Relaxed structures from a DFT study of the gas-phase reaction Ru(dmbd)(CO)2 + Si(NH2)(OSiH3)3 → RuH(NHSi(OSiH3)3)(dmbd)(CO)2; second reactant: a molecular model of an amino group on oxide, surface modeled: silicon oxynitride, dmbd: 2,3-dimethylbutadiene

They can include metastable forms and fragments. Learned potentials proposed many of the starting structures.

A free molecule (8 C, 21 H, 1 N, 5 O, 1 Ru and 4 Si atoms, singlet), relaxed in ωB97X-D3(BJ):
40
pbc="F F F"
Ru 1.346 -1.062 -0.287
C -0.389 -0.814 1.373
H -1.277 -0.215 1.163
H 0.248 -0.457 2.181
C -0.291 -2.094 0.857
C -1.43 -2.716 0.084
H -2.054 -1.944 -0.387
H -1.088 -3.419 -0.686
H -2.063 -3.281 0.788
C 1.018 -2.762 1.004
C 1.603 -3.289 -0.158
H 1.006 -3.695 -0.974
H 2.618 -3.687 -0.088
C 1.717 -2.837 2.341
H 2.804 -2.94 2.214
H 1.514 -1.966 2.978
H 1.355 -3.73 2.878
C 0.362 -1.375 -1.941
O -0.114 -1.504 -2.964
C 2.698 -0.414 0.933
O 3.54 0.04 1.547
H 2.605 -1.091 -1.259
N 1.227 0.94 -0.872
H 1.974 1.267 -1.463
Si -0.189 1.806 -0.868
O -0.065 3.12 -1.838
Si -1.052 4.256 -2.473
H -2.128 3.619 -3.28
H -0.245 5.141 -3.349
H -1.682 5.07 -1.399
O -0.618 2.344 0.636
Si 0.388 2.901 1.805
H 1.049 1.777 2.522
H 1.438 3.787 1.241
H -0.427 3.663 2.785
O -1.508 0.932 -1.335
Si -3.099 1.125 -1.002
H -3.884 0.483 -2.086
H -3.462 2.562 -0.906
H -3.442 0.459 0.285

The reactants' complex (8 C, 21 H, 1 N, 5 O, 1 Ru and 4 Si atoms, singlet), relaxed in ωB97X-D3(BJ):
40
pbc="F F F"
Ru 0.889 1.243 -0.621
C 2.756 1.178 -1.604
H 3.672 0.975 -1.038
H 2.879 2.002 -2.314
C 2.003 -0.001 -2.017
C 2.523 -1.398 -1.797
H 3.231 -1.416 -0.955
H 1.724 -2.123 -1.587
H 3.066 -1.743 -2.694
C 0.728 0.274 -2.578
C 0.35 1.669 -2.679
H -0.69 1.859 -2.971
H 1.052 2.386 -3.113
C -0.245 -0.833 -2.917
H -0.296 -1.606 -2.135
H 0.052 -1.326 -3.857
H -1.256 -0.429 -3.082
C 1.654 0.44 0.908
O 2.217 -0.066 1.775
C 0.967 3.038 -0.039
O 1.139 4.143 0.225
N -1.291 0.788 -0.216
H -1.642 0.367 -1.07
H -1.754 1.685 -0.116
Si -1.49 -0.248 1.169
O -3.075 -0.575 1.343
Si -3.939 -1.44 2.446
H -3.074 -2.494 3.04
H -4.427 -0.54 3.52
H -5.091 -2.065 1.753
O -0.695 -1.622 0.895
Si 0.188 -2.779 1.668
H -0.591 -4.043 1.643
H 1.462 -2.972 0.939
H 0.441 -2.375 3.071
O -0.958 0.507 2.493
Si -0.669 2.046 3.009
H -1.289 2.196 4.347
H -1.307 2.999 2.063
H 0.785 2.3 3.091
